Hexagonal Zr3Ta3SiAs2 from first principles

This crystal was built from Zr3Ti3SiAs2 (P-62m; itself a constructed crystal) by replacing Ti by Ta.

How was it computed?
Our DFT code relaxed the cell in r2SCAN, with our DFT code's soft PAW datasets, plane waves to 500 eV, Gaussian smearing of 0.1 eV. That geometry also served for the hybrid HSE06 (our DFT code) and PBEsol+SOC (VASP). A copy was also relaxed with PBEsol (our DFT code).

Computing times, on virtual CPUs of a shared AMD EPYC server
Method | k-points | One run
r2SCAN (our DFT code) | 5×5×8 | 45 s on 1 CPU
r2SCAN (VASP) | 5×5×8 | not given
PBEsol (our DFT code) | 5×5×8 | 29 s on 1 CPU
PBEsol+SOC (VASP) | 5×5×8 | not given
MS-PBEl (VASP) | 5×5×8 | not given
rSCAN (VASP) | 5×5×8 | not given
HSE06 (our DFT code) | 5×5×8 | 61 s on 6 CPUs
One run is the wall time to compute the 9-atom cell from scratch, at fixed geometry with those k-points, plus any analysis of its bands, orbitals and charges, which differs between methods.

HSE06 tends to make a metal's bands too wide and its moments too large, so a GGA is often nearer to measurement. The density of states is a broadened average over interpolated bands, and can be 20% or more from the value at the Fermi level itself.

Where are the atoms?
data_Zr3Ta3SiAs2
_symmetry_space_group_name_H-M 'P-62m'
_symmetry_Int_Tables_number 189
_cell_length_a 7.127
_cell_length_b 7.127
_cell_length_c 3.68
_cell_angle_alpha 90
_cell_angle_beta 90
_cell_angle_gamma 120
loop_
_atom_site_label
_atom_site_fract_x
_atom_site_fract_y
_atom_site_fract_z
Si1 0 0 0
Ta1 0 0.7518 0.5
As1 0.3333 0.6667 0.5
Zr1 0 0.4052 0

What does the calculation predict?
Property | Method and value
Formation energy (eV/atom) | r2SCAN gives −0.773, PBEsol gives −0.754
Volume per atom (Å³) | r2SCAN gives 17.99, PBEsol gives 17.60
Density of states at E_F (states/eV per atom) | r2SCAN gives 1.10, HSE06 gives 0.85, PBEsol gives 1.08, PBEsol+SOC gives 0.83
Highest phonon at Γ (cm⁻¹) | PBEsol gives 449

It has no band gap in r2SCAN, and the states at the Fermi level are mainly Ta d and Zr d. It has none in HSE06 either.

What is known of its stability?
At 0 K, PBEsol finds it unstable, with imaginary vibration at the zone centre (down to 56i cm⁻¹).